Relaxed structures from a DFT study of NH2 adsorbed on Ru(10-15) precovered with 5.9 C2H5 per nm²

They can include metastable forms and reference structures, such as a clean host or a free molecule. Learned potentials proposed many of the starting structures, and made any amorphous part.

A slab (C16H42NRu80), relaxed in rev-vdW-DF2 with the first 40 atoms held:
139
Lattice="12.5651 0 0 -1.1695 10.7792 0 0 0 25" pbc="T T F"
Ru 6.883 0.747 6
Ru 6.591 3.442 6
Ru 6.299 6.136 6
Ru 6.006 8.831 6
Ru 0.308 0.034 6.134
Ru 0.016 2.728 6.134
Ru -0.276 5.423 6.134
Ru -0.569 8.118 6.134
Ru 4.544 1.856 6.803
Ru 4.252 4.551 6.803
Ru 3.96 7.246 6.803
Ru 3.667 9.941 6.803
Ru 10.535 1.143 6.937
Ru 10.242 3.838 6.937
Ru 9.95 6.533 6.937
Ru 9.657 9.227 6.937
Ru 2.498 0.271 7.607
Ru 2.205 2.966 7.607
Ru 1.913 5.661 7.607
Ru 1.621 8.355 7.607
Ru 8.196 2.252 7.741
Ru 7.903 4.947 7.741
Ru 7.611 7.642 7.741
Ru 7.318 10.337 7.741
Ru 0.159 1.381 8.411
Ru -0.134 4.075 8.411
Ru -0.426 6.77 8.411
Ru -0.718 9.465 8.411
Ru 6.149 0.667 8.544
Ru 5.857 3.362 8.544
Ru 5.564 6.057 8.544
Ru 5.272 8.752 8.544
Ru 10.385 2.49 9.214
Ru 10.092 5.185 9.214
Ru 9.8 7.88 9.214
Ru 9.508 10.574 9.214
Ru 3.81 1.777 9.348
Ru 3.518 4.471 9.348
Ru 3.225 7.166 9.348
Ru 2.933 9.861 9.348
Ru 8.367 0.905 10.026
Ru 8.042 3.599 10.009
Ru 7.752 6.301 10.011
Ru 7.472 8.998 10.031
Ru 1.766 0.188 10.121
Ru 1.473 2.879 10.114
Ru 1.192 5.586 10.113
Ru 0.872 8.277 10.113
Ru 5.993 2.024 10.78
Ru 5.703 4.705 10.804
Ru 5.396 7.41 10.797
Ru 5.111 10.08 10.78
Ru 11.985 1.292 10.935
Ru 11.681 4.011 10.947
Ru 11.379 6.696 10.928
Ru 11.088 9.373 10.927
Ru 3.923 0.414 11.649
Ru 3.639 3.129 11.616
Ru 3.01 8.499 11.594
Ru 9.638 2.438 11.701
Ru 9.337 5.106 11.695
Ru 3.361 5.84 11.656
Ru 9.061 7.781 11.705
Ru 8.709 10.48 11.812
Ru 1.595 1.544 12.32
Ru 1.32 4.227 12.297
Ru 0.98 6.913 12.318
Ru 0.68 9.607 12.33
Ru 7.532 0.819 12.448
Ru 6.975 6.227 12.446
Ru 7.293 3.531 12.511
Ru 6.657 8.834 12.478
Ru 11.931 2.686 13.082
Ru 11.363 7.976 13.149
Ru 11.012 10.764 13.148
Ru 11.655 5.254 13.178
Ru 5.216 1.913 13.282
Ru 4.966 4.678 13.33
Ru 4.465 10.065 13.271
Ru 4.649 7.333 13.392
N 9.089 10.509 13.866
H 7.805 0.901 14.305
H 9.9 0.526 14.401
H 9.459 5.243 14.432
H 8.895 9.641 14.373
H 3.228 2.365 14.508
C 8.049 3.599 14.542
C 6.765 0.499 14.645
H 8.857 2.845 14.59
H 3.605 4.02 14.65
H 1.53 8.367 14.578
C 4.098 2.998 14.769
H 3.399 9.709 14.778
H 6.251 1.485 14.913
H 7.85 5.751 14.911
C 3.674 8.582 14.892
H 12.031 2.895 14.994
C 11.96 4.048 14.992
C 8.578 4.932 15.023
H 5.83 5.17 14.96
C 5.294 6.185 15.137
C 0.172 0.193 15.232
H 2.357 0.206 15.165
H 7.24 3.252 15.206
H 2.29 6.888 15.177
C 10.979 7.493 15.177
H 8.797 7.745 15.205
H 1.538 4.348 15.281
H 11.083 6.401 15.305
H 6.191 6.799 15.339
C 2.312 7.984 15.258
H 1.625 1.799 15.449
H 11.018 4.199 15.546
H 11.45 9.935 15.573
C 1.525 0.726 15.67
H 11.929 0.774 15.712
H -0.704 7.935 15.679
C 0.594 4.508 15.826
C 9.677 7.942 15.842
H 4.348 8.585 15.758
H 6.5 9.712 15.867
C 5.95 10.657 16.005
H 8.877 4.91 16.092
H 0.523 5.582 16.057
H 9.695 9.014 16.091
C 4.519 2.76 16.217
H 3.539 5.496 16.286
H 2.022 8.252 16.293
H 4.6 1.68 16.415
C 4.493 6.023 16.43
H 5.486 3.223 16.47
H 7.746 0.56 16.607
H 5.043 10.441 16.586
H 1.669 0.606 16.763
H 0.658 3.963 16.787
H 9.508 7.402 16.791
H 3.768 3.157 16.922
H 4.263 6.996 16.882
H 5.075 5.457 17.176

A slab (C16H42NRu80), relaxed in rev-vdW-DF2 with the first 40 atoms held:
139
Lattice="12.5651 0 0 -1.1695 10.7792 0 0 0 25" pbc="T T F"
Ru 6.883 0.747 6
Ru 6.591 3.442 6
Ru 6.299 6.136 6
Ru 6.006 8.831 6
Ru 0.308 0.034 6.134
Ru 0.016 2.728 6.134
Ru -0.276 5.423 6.134
Ru -0.569 8.118 6.134
Ru 4.544 1.856 6.803
Ru 4.252 4.551 6.803
Ru 3.96 7.246 6.803
Ru 3.667 9.941 6.803
Ru 10.535 1.143 6.937
Ru 10.242 3.838 6.937
Ru 9.95 6.533 6.937
Ru 9.657 9.227 6.937
Ru 2.498 0.271 7.607
Ru 2.205 2.966 7.607
Ru 1.913 5.661 7.607
Ru 1.621 8.355 7.607
Ru 8.196 2.252 7.741
Ru 7.903 4.947 7.741
Ru 7.611 7.642 7.741
Ru 7.318 10.337 7.741
Ru 0.159 1.381 8.411
Ru -0.134 4.075 8.411
Ru -0.426 6.77 8.411
Ru -0.718 9.465 8.411
Ru 6.149 0.667 8.544
Ru 5.857 3.362 8.544
Ru 5.564 6.057 8.544
Ru 5.272 8.752 8.544
Ru 10.385 2.49 9.214
Ru 10.092 5.185 9.214
Ru 9.8 7.88 9.214
Ru 9.508 10.574 9.214
Ru 3.81 1.777 9.348
Ru 3.518 4.471 9.348
Ru 3.225 7.166 9.348
Ru 2.933 9.861 9.348
Ru 8.346 0.914 10.005
Ru 8.039 3.593 9.996
Ru 7.772 6.3 10.004
Ru 7.455 8.981 10.016
Ru 1.767 0.19 10.127
Ru 1.459 2.878 10.092
Ru 1.191 5.562 10.127
Ru 0.894 8.274 10.126
Ru 5.983 2.036 10.818
Ru 5.718 4.697 10.791
Ru 5.404 7.399 10.767
Ru 5.113 10.084 10.791
Ru 11.975 1.321 10.911
Ru 11.694 3.984 10.933
Ru 11.382 6.702 10.938
Ru 11.102 9.388 10.954
Ru 3.936 0.449 11.637
Ru 3.602 3.127 11.597
Ru 3.358 5.818 11.65
Ru 3.06 8.506 11.626
Ru 9.651 2.434 11.706
Ru 9.332 5.092 11.709
Ru 9.053 7.803 11.687
Ru 8.755 10.482 11.715
Ru 1.563 1.541 12.333
Ru 0.993 6.909 12.322
Ru 0.719 9.632 12.315
Ru 1.246 4.264 12.427
Ru 7.545 0.817 12.451
Ru 7.323 3.505 12.454
Ru 7.011 6.211 12.461
Ru 6.723 8.975 12.48
Ru 11.507 5.381 13.127
Ru 11.291 8.074 13.149
Ru 11.918 2.588 13.156
Ru 11.1 10.7 13.163
Ru 5.279 1.855 13.348
Ru 5.04 4.76 13.282
Ru 4.679 7.307 13.301
Ru 4.364 10.048 13.309
H 8.824 10.464 13.756
C 7.724 10.178 13.967
H 8.455 0.43 14.198
H 1.304 6.472 14.243
C 1.083 5.345 14.275
H 7.296 6.304 14.306
H 9.863 7.29 14.456
H 9.364 5.652 14.566
C 6.209 5.996 14.641
H 2.61 7.737 14.598
N 4.66 3.306 14.672
H 0.016 5.336 14.704
C 10.28 6.256 14.686
H 3.026 9.38 14.654
C 3.503 8.354 14.796
H 3.661 3.162 14.854
H 5.784 7.04 14.881
H -0.853 8.564 15.023
C 11.506 9.691 15.008
H 5.153 10.505 15.02
C 5.903 0.795 15.135
H 9.487 3.595 15.13
C 11.326 2.397 15.173
H 8.363 8.518 15.223
H 1.068 10.083 15.219
H 9.218 1.86 15.281
H 2.969 5.088 15.3
C 7.78 9.446 15.317
H 6.84 1.313 15.414
C 1.907 4.861 15.474
H 11.65 1.422 15.574
C 9.884 2.678 15.588
H 12.014 3.157 15.6
H 5.161 3.357 15.562
H 1.789 3.775 15.62
H 10.57 9.79 15.589
H 6.774 9.17 15.664
C 0.134 10.277 15.768
H 1.216 0.59 15.876
H 7.048 4.429 15.902
H 3.933 0.415 16.038
C 6.506 5.383 16.017
C 10.79 6.208 16.126
H 8.249 10.072 16.099
C 3.947 8.186 16.249
C 4.931 0.78 16.318
H 11.722 6.778 16.268
H 10.988 5.171 16.44
H 1.596 5.364 16.408
H 4.09 7.12 16.487
H 4.89 8.704 16.481
H 5.575 5.196 16.575
H 7.134 6.046 16.636
H 4.799 1.786 16.743
H 9.798 2.777 16.688
H 10.045 6.623 16.831
H 0.231 9.841 16.782
H 3.182 8.571 16.947
H 5.305 0.146 17.14

A slab (C16H42NRu80), relaxed in rev-vdW-DF2 with the first 40 atoms held:
139
Lattice="12.5651 0 0 -1.1695 10.7792 0 0 0 25" pbc="T T F"
Ru 6.883 0.747 6
Ru 6.591 3.442 6
Ru 6.299 6.136 6
Ru 6.006 8.831 6
Ru 0.308 0.034 6.134
Ru 0.016 2.728 6.134
Ru -0.276 5.423 6.134
Ru -0.569 8.118 6.134
Ru 4.544 1.856 6.803
Ru 4.252 4.551 6.803
Ru 3.96 7.246 6.803
Ru 3.667 9.941 6.803
Ru 10.535 1.143 6.937
Ru 10.242 3.838 6.937
Ru 9.95 6.533 6.937
Ru 9.657 9.227 6.937
Ru 2.498 0.271 7.607
Ru 2.205 2.966 7.607
Ru 1.913 5.661 7.607
Ru 1.621 8.355 7.607
Ru 8.196 2.252 7.741
Ru 7.903 4.947 7.741
Ru 7.611 7.642 7.741
Ru 7.318 10.337 7.741
Ru 0.159 1.381 8.411
Ru -0.134 4.075 8.411
Ru -0.426 6.77 8.411
Ru -0.718 9.465 8.411
Ru 6.149 0.667 8.544
Ru 5.857 3.362 8.544
Ru 5.564 6.057 8.544
Ru 5.272 8.752 8.544
Ru 10.385 2.49 9.214
Ru 10.092 5.185 9.214
Ru 9.8 7.88 9.214
Ru 9.508 10.574 9.214
Ru 3.81 1.777 9.348
Ru 3.518 4.471 9.348
Ru 3.225 7.166 9.348
Ru 2.933 9.861 9.348
Ru 8.366 0.904 10.024
Ru 8.038 3.583 10.018
Ru 7.755 6.306 10.008
Ru 7.469 8.996 10.031
Ru 1.771 0.189 10.122
Ru 1.474 2.877 10.112
Ru 1.193 5.586 10.111
Ru 0.873 8.278 10.114
Ru 5.985 2.008 10.765
Ru 5.697 4.697 10.797
Ru 5.393 7.42 10.804
Ru 5.118 10.083 10.784
Ru 11.987 1.294 10.931
Ru 11.381 6.694 10.937
Ru 11.093 9.372 10.93
Ru 11.688 4.015 10.951
Ru 3.641 3.129 11.613
Ru 3.363 5.845 11.647
Ru 3.016 8.504 11.596
Ru 3.928 0.421 11.656
Ru 9.648 2.418 11.703
Ru 9.326 5.081 11.712
Ru 9.066 7.795 11.695
Ru 8.709 10.475 11.811
Ru 1.592 1.54 12.32
Ru 1.329 4.232 12.298
Ru 0.989 6.909 12.319
Ru 0.685 9.609 12.33
Ru 7.544 0.844 12.454
Ru 7.286 3.579 12.491
Ru 6.957 6.214 12.453
Ru 6.657 8.852 12.479
Ru 11.93 2.68 13.083
Ru 11.365 7.973 13.144
Ru 11.012 10.754 13.149
Ru 11.706 5.264 13.192
Ru 5.229 1.942 13.287
Ru 4.945 4.675 13.331
Ru 4.472 10.089 13.28
Ru 4.657 7.341 13.402
H 9.397 5.025 13.767
N 9.088 10.52 13.864
C 8.299 4.77 13.986
H 7.886 5.802 14.237
H 7.82 0.993 14.296
H 9.902 0.551 14.378
H 8.885 9.664 14.385
H 3.164 2.37 14.477
C 6.77 0.584 14.631
H 3.573 4.017 14.637
H 1.55 8.367 14.597
C 4.044 2.982 14.755
H 3.419 9.719 14.794
H 6.269 1.586 14.899
C 3.695 8.592 14.906
H 12.046 2.874 14.994
C 11.957 4.028 14.996
H 5.807 5.136 14.961
C 5.315 6.174 15.143
H 10.83 6.245 15.145
C 10.805 7.353 15.094
H 8.635 7.702 15.07
C 0.169 0.095 15.241
H 2.357 0.135 15.165
H 8.93 3.065 15.18
H 2.314 6.897 15.209
C 8.338 3.986 15.307
H 6.24 6.749 15.34
C 2.333 7.994 15.281
H 1.521 4.339 15.354
H 1.607 1.707 15.5
H 11.001 4.164 15.531
H 7.331 3.691 15.635
H 11.451 9.827 15.56
C 1.52 0.626 15.69
H 11.925 0.662 15.735
H 11.683 7.691 15.68
C 9.502 7.821 15.745
H 4.375 8.597 15.77
C 0.559 4.502 15.865
H 6.5 9.803 15.861
C 5.947 10.746 15.995
H 8.796 4.582 16.12
H 0.477 5.579 16.078
H 9.558 8.877 16.052
C 4.434 2.731 16.209
H 3.561 5.514 16.306
H 2.044 8.271 16.313
H 4.515 1.648 16.396
C 4.523 6.027 16.443
H 5.392 3.193 16.491
H 7.735 0.648 16.605
H 5.034 10.524 16.567
H 9.28 7.242 16.66
H 1.672 0.475 16.778
H 0.592 3.971 16.835
H 3.667 3.117 16.904
H 4.311 7.004 16.897
H 5.101 5.452 17.187

A slab (C16H42NRu80), relaxed in rev-vdW-DF2 with the first 40 atoms held:
139
Lattice="12.5651 0 0 -1.1695 10.7792 0 0 0 25" pbc="T T F"
Ru 6.883 0.747 6
Ru 6.591 3.442 6
Ru 6.299 6.136 6
Ru 6.006 8.831 6
Ru 0.308 0.034 6.134
Ru 0.016 2.728 6.134
Ru -0.276 5.423 6.134
Ru -0.569 8.118 6.134
Ru 4.544 1.856 6.803
Ru 4.252 4.551 6.803
Ru 3.96 7.246 6.803
Ru 3.667 9.941 6.803
Ru 10.535 1.143 6.937
Ru 10.242 3.838 6.937
Ru 9.95 6.533 6.937
Ru 9.657 9.227 6.937
Ru 2.498 0.271 7.607
Ru 2.205 2.966 7.607
Ru 1.913 5.661 7.607
Ru 1.621 8.355 7.607
Ru 8.196 2.252 7.741
Ru 7.903 4.947 7.741
Ru 7.611 7.642 7.741
Ru 7.318 10.337 7.741
Ru 0.159 1.381 8.411
Ru -0.134 4.075 8.411
Ru -0.426 6.77 8.411
Ru -0.718 9.465 8.411
Ru 6.149 0.667 8.544
Ru 5.857 3.362 8.544
Ru 5.564 6.057 8.544
Ru 5.272 8.752 8.544
Ru 10.385 2.49 9.214
Ru 10.092 5.185 9.214
Ru 9.8 7.88 9.214
Ru 9.508 10.574 9.214
Ru 3.81 1.777 9.348
Ru 3.518 4.471 9.348
Ru 3.225 7.166 9.348
Ru 2.933 9.861 9.348
Ru 8.33 0.895 9.993
Ru 8.065 3.606 9.999
Ru 7.751 6.283 10.012
Ru 7.471 9.001 10.01
Ru 1.748 0.186 10.094
Ru 1.481 2.869 10.129
Ru 1.187 5.578 10.124
Ru 0.893 8.278 10.119
Ru 6.009 2.001 10.787
Ru 5.697 4.702 10.764
Ru 5.405 7.389 10.791
Ru 5.107 10.12 10.816
Ru 11.98 1.297 10.934
Ru 11.686 3.997 10.93
Ru 11.398 6.711 10.938
Ru 11.099 9.401 10.918
Ru 3.89 0.434 11.597
Ru 3.355 5.81 11.625
Ru 3.062 8.527 11.637
Ru 9.62 2.395 11.716
Ru 3.649 3.118 11.651
Ru 9.353 5.102 11.706
Ru 9.046 7.786 11.718
Ru 8.779 10.516 11.708
Ru 1.281 4.219 12.332
Ru 1.024 6.946 12.307
Ru 0.701 9.631 12.329
Ru 1.521 1.58 12.435
Ru 7.613 0.804 12.453
Ru 7.308 3.513 12.456
Ru 7.014 6.278 12.472
Ru 6.665 8.898 12.459
Ru 11.754 2.682 13.143
Ru 11.559 5.405 13.088
Ru 11.406 7.985 13.157
Ru 11.058 10.648 13.168
Ru 5.335 2.06 13.279
Ru 4.981 4.607 13.297
Ru 4.658 7.351 13.31
Ru 4.397 9.942 13.349
H 9.093 7.755 13.789
C 8.003 7.453 13.988
C 1.353 2.718 14.249
H 1.591 3.853 14.207
H 7.602 3.57 14.303
H 7.554 8.463 14.268
C 6.51 3.281 14.637
H 9.778 3.765 14.631
H 2.945 5.006 14.593
N 4.935 0.615 14.671
H 0.291 2.752 14.691
H 3.307 6.662 14.653
H 3.934 0.476 14.845
H 9.791 2.009 14.796
C 10.431 2.905 14.85
C 3.815 5.654 14.798
H 6.091 4.329 14.871
H 11.452 5.71 15.024
C 11.62 6.849 14.986
H 5.415 7.809 15.04
H 8.662 5.71 15.109
C 4.97 8.87 15.143
H 9.748 0.003 15.19
C 10.741 10.39 15.231
H 3.25 2.45 15.253
C 8.049 6.609 15.272
H 1.196 6.663 15.325
H 12.331 0.593 15.524
C 2.185 2.255 15.451
H 10.716 7.207 15.515
H 5.887 9.402 15.461
H 5.429 0.664 15.566
H 2.045 1.177 15.632
H 7.045 6.278 15.571
H 11.416 9.625 15.647
C 0.316 7.114 15.808
H 9.025 9.166 15.755
C 9.326 10.222 15.774
H 7.333 1.715 15.908
H 0.512 8.194 15.899
H 2.962 8.459 15.939
C 6.797 2.673 16.017
H 8.482 7.169 16.122
C 11.043 3.058 16.242
H 11.68 3.954 16.326
C 4.257 5.492 16.252
C 3.939 8.835 16.276
H 1.901 2.794 16.374
H 11.655 2.191 16.537
H 4.437 4.431 16.485
H 5.178 6.043 16.494
H 5.863 2.497 16.573
H 7.43 3.335 16.633
H 3.771 9.838 16.696
H 0.238 6.699 16.831
H 9.257 10.563 16.824
H 3.473 5.844 16.946
H 10.248 3.157 17.006
H 4.277 8.203 17.114

A slab (C16H42NRu80), relaxed in rev-vdW-DF2 with the first 40 atoms held:
139
Lattice="12.5651 0 0 -1.1695 10.7792 0 0 0 25" pbc="T T F"
Ru 6.883 0.747 6
Ru 6.591 3.442 6
Ru 6.299 6.136 6
Ru 6.006 8.831 6
Ru 0.308 0.034 6.134
Ru 0.016 2.728 6.134
Ru -0.276 5.423 6.134
Ru -0.569 8.118 6.134
Ru 4.544 1.856 6.803
Ru 4.252 4.551 6.803
Ru 3.96 7.246 6.803
Ru 3.667 9.941 6.803
Ru 10.535 1.143 6.937
Ru 10.242 3.838 6.937
Ru 9.95 6.533 6.937
Ru 9.657 9.227 6.937
Ru 2.498 0.271 7.607
Ru 2.205 2.966 7.607
Ru 1.913 5.661 7.607
Ru 1.621 8.355 7.607
Ru 8.196 2.252 7.741
Ru 7.903 4.947 7.741
Ru 7.611 7.642 7.741
Ru 7.318 10.337 7.741
Ru 0.159 1.381 8.411
Ru -0.134 4.075 8.411
Ru -0.426 6.77 8.411
Ru -0.718 9.465 8.411
Ru 6.149 0.667 8.544
Ru 5.857 3.362 8.544
Ru 5.564 6.057 8.544
Ru 5.272 8.752 8.544
Ru 10.385 2.49 9.214
Ru 10.092 5.185 9.214
Ru 9.8 7.88 9.214
Ru 9.508 10.574 9.214
Ru 3.81 1.777 9.348
Ru 3.518 4.471 9.348
Ru 3.225 7.166 9.348
Ru 2.933 9.861 9.348
Ru 8.344 0.903 10.002
Ru 8.053 3.597 10.014
Ru 7.761 6.299 10.018
Ru 7.46 8.976 10.014
Ru 1.765 0.198 10.119
Ru 1.462 2.886 10.122
Ru 1.182 5.593 10.123
Ru 0.881 8.281 10.1
Ru 5.995 2.009 10.789
Ru 5.689 4.693 10.795
Ru 5.431 7.403 10.773
Ru 5.118 10.076 10.8
Ru 11.984 1.281 10.914
Ru 11.673 4.019 10.933
Ru 11.418 6.678 10.933
Ru 11.107 9.42 10.915
Ru 3.945 0.425 11.65
Ru 3.603 3.124 11.59
Ru 3.345 5.793 11.635
Ru 3.035 8.515 11.612
Ru 9.624 2.388 11.71
Ru 9.341 5.093 11.713
Ru 9.073 7.797 11.709
Ru 8.76 10.482 11.706
Ru 1.583 1.502 12.326
Ru 1.276 4.207 12.313
Ru 0.74 9.643 12.314
Ru 7.575 0.822 12.428
Ru 0.985 6.902 12.408
Ru 7.288 3.47 12.461
Ru 6.957 6.17 12.495
Ru 6.735 8.921 12.523
Ru 11.855 2.597 13.065
Ru 11.241 8.132 13.056
Ru 11.599 5.355 13.159
Ru 4.646 7.351 13.194
Ru 5.249 1.912 13.322
Ru 5.073 4.623 13.275
Ru 11.093 10.743 13.325
Ru 4.443 10.021 13.384
H 8.617 10.008 14.144
H 7.296 6.029 14.436
C 7.68 9.47 14.404
H 2.215 2.304 14.519
C 0.822 6.44 14.488
H 7.946 3.52 14.69
H 10.014 3.877 14.73
H 9.53 5.574 14.733
H 3.915 4.082 14.791
H 1.849 4.546 14.771
C 6.535 5.226 14.758
H -0.188 6.008 14.797
N 5.843 0.692 14.873
H 12.268 2.612 14.88
C 4.254 3.001 14.915
C 10.389 4.9 14.877
H 11.116 8.197 14.913
H 7.041 10.231 14.886
C 12.016 1.466 14.981
H 2.874 5.968 15.035
H 0.757 7.43 14.96
H 4.868 7.527 15.05
H 8.746 7.664 14.997
C 11.219 9.36 15.012
C 4.544 8.648 15.08
H 6.79 0.819 15.245
H 9.842 1.518 15.249
C 1.857 5.571 15.182
C 2.991 2.231 15.306
H 2.405 8.36 15.338
C 7.351 4.116 15.419
C 8.009 8.371 15.409
H 0.767 9.745 15.445
H 3.184 1.156 15.452
H 5.962 5.773 15.526
H 10.265 9.546 15.525
H 0.352 1.206 15.556
H 5.399 9.056 15.639
H 5.202 0.631 15.674
H 7.123 7.794 15.708
C 10.756 1.366 15.844
H 4.934 3.024 15.778
C 3.273 8.69 15.918
H 6.704 3.408 15.952
C -0.178 9.573 15.979
H 8.073 4.522 16.148
H 2.553 2.623 16.244
H 10.679 0.38 16.326
C 10.966 5.048 16.282
H 1.661 5.489 16.27
H 8.435 8.798 16.339
H 3.061 9.709 16.277
H 11.871 4.438 16.435
H 11.228 6.093 16.523
H -0.36 10.448 16.622
H 10.765 2.12 16.65
H -0.036 8.712 16.657
H 3.35 8.045 16.813
H 10.228 4.724 17.041

A slab (C16H40Ru80), relaxed in rev-vdW-DF2 with the first 40 atoms held:
136
Lattice="12.5651 0 0 -1.1695 10.7792 0 0 0 25" pbc="T T F"
Ru 6.883 0.747 6
Ru 6.591 3.442 6
Ru 6.299 6.136 6
Ru 6.006 8.831 6
Ru 0.308 0.034 6.134
Ru 0.016 2.728 6.134
Ru -0.276 5.423 6.134
Ru -0.569 8.118 6.134
Ru 4.544 1.856 6.803
Ru 4.252 4.551 6.803
Ru 3.96 7.246 6.803
Ru 3.667 9.941 6.803
Ru 10.535 1.143 6.937
Ru 10.242 3.838 6.937
Ru 9.95 6.533 6.937
Ru 9.657 9.227 6.937
Ru 2.498 0.271 7.607
Ru 2.205 2.966 7.607
Ru 1.913 5.661 7.607
Ru 1.621 8.355 7.607
Ru 8.196 2.252 7.741
Ru 7.903 4.947 7.741
Ru 7.611 7.642 7.741
Ru 7.318 10.337 7.741
Ru 0.159 1.381 8.411
Ru -0.134 4.075 8.411
Ru -0.426 6.77 8.411
Ru -0.718 9.465 8.411
Ru 6.149 0.667 8.544
Ru 5.857 3.362 8.544
Ru 5.564 6.057 8.544
Ru 5.272 8.752 8.544
Ru 10.385 2.49 9.214
Ru 10.092 5.185 9.214
Ru 9.8 7.88 9.214
Ru 9.508 10.574 9.214
Ru 3.81 1.777 9.348
Ru 3.518 4.471 9.348
Ru 3.225 7.166 9.348
Ru 2.933 9.861 9.348
Ru 8.341 0.901 9.993
Ru 8.064 3.607 10.007
Ru 7.752 6.284 10.015
Ru 7.471 9 10.006
Ru 1.75 0.181 10.087
Ru 1.481 2.868 10.125
Ru 1.187 5.574 10.127
Ru 0.894 8.278 10.12
Ru 6.009 2.001 10.78
Ru 5.695 4.703 10.774
Ru 5.402 7.39 10.797
Ru 5.118 10.12 10.783
Ru 11.979 1.298 10.936
Ru 11.687 3.993 10.942
Ru 11.397 6.708 10.944
Ru 11.093 9.401 10.92
Ru 3.894 0.434 11.621
Ru 3.657 3.129 11.646
Ru 3.356 5.818 11.62
Ru 3.063 8.525 11.632
Ru 9.641 2.404 11.712
Ru 9.35 5.106 11.709
Ru 9.043 7.788 11.719
Ru 8.785 10.518 11.705
Ru 1.295 4.207 12.333
Ru 1.025 6.943 12.308
Ru 0.699 9.624 12.327
Ru 1.528 1.567 12.405
Ru 7.573 0.801 12.454
Ru 7.294 3.511 12.464
Ru 7.006 6.283 12.479
Ru 6.657 8.897 12.457
Ru 11.565 5.399 13.095
Ru 5.362 1.994 13.229
Ru 11.792 2.683 13.154
Ru 11.411 7.984 13.162
Ru 11.064 10.652 13.164
Ru 4.977 4.631 13.311
Ru 4.647 7.371 13.322
Ru 4.418 10.063 13.251
H 9.053 7.788 13.81
C 7.965 7.484 13.996
H 1.753 3.74 14.248
C 1.482 2.627 14.271
H 7.501 8.493 14.268
H 7.556 3.514 14.378
C 6.458 3.214 14.628
H 9.847 3.831 14.649
H 3.073 5.003 14.635
H 3.234 6.694 14.624
H 9.836 2.079 14.819
H 0.465 2.657 14.77
C 3.859 5.763 14.824
H 3.471 2.048 14.936
C 10.494 2.963 14.86
H 6.024 4.25 14.899
H 11.445 5.718 15.03
C 11.594 6.859 14.995
H 8.602 5.743 15.135
H 5.21 8.053 15.13
C 4.858 9.142 15.101
H 9.733 0.066 15.163
C 10.717 10.402 15.222
C 2.427 1.994 15.302
C 7.985 6.643 15.283
H 1.168 6.698 15.366
H 12.334 0.593 15.518
H 2.191 0.93 15.45
H 10.678 7.204 15.51
H 5.759 9.657 15.479
H 6.975 6.313 15.562
H 2.73 8.919 15.586
H 11.368 9.619 15.642
H 8.968 9.224 15.741
H 7.194 1.563 15.842
C 0.275 7.137 15.837
C 9.295 10.271 15.755
H 0.456 8.218 15.938
C 6.592 2.474 15.971
C 3.653 9.324 16.026
H 8.403 7.208 16.138
C 11.13 3.108 16.242
H 3.477 10.393 16.225
H 2.373 2.512 16.278
H 11.808 3.975 16.307
C 4.286 5.72 16.291
H 5.606 2.173 16.357
H 11.708 2.219 16.54
H 5.121 6.397 16.523
H 4.594 4.704 16.584
H 7.079 3.106 16.737
H 9.227 10.621 16.802
H 3.446 6.005 16.949
H 0.185 6.715 16.856
H 10.35 3.25 17.013
H 3.808 8.827 17.002
